Relaxed surfaces of SnHfO3 (R-3)

Miller indices refer to the conventional cell with roughly a = 5.4 Å, c = 20.8 Å. A slab's termination, or an adsorbate's site, needn't be the most stable one. Unless it was free, the lattice is the bulk crystal's, which may come from another functional.

A (0001) slab (4 Hf, 12 O and 4 Sn atoms), relaxed in r2SCAN+rVV10:
20
Lattice="5.3761 0 0 -2.6881 4.6559 0 0 0 26.1947" pbc="T T F"
Sn 0 0 7.468
O -0.922 1.601 8.568
O 1.763 3.057 8.568
O -0.841 4.654 8.568
Hf 2.688 1.552 9.659
Hf 0 3.104 9.678
O 3.529 0.003 10.769
O 0.927 1.598 10.769
O 3.609 3.054 10.769
Sn 0 0 11.869
Sn 0 3.104 14.326
O 1.767 0.05 15.426
O 4.45 1.505 15.426
O 1.848 3.101 15.426
Hf 0 0 16.517
Hf 2.688 1.552 16.535
O 3.614 0.047 17.627
O 0.922 1.503 17.627
O 3.529 3.106 17.627
Sn 0 3.104 18.726
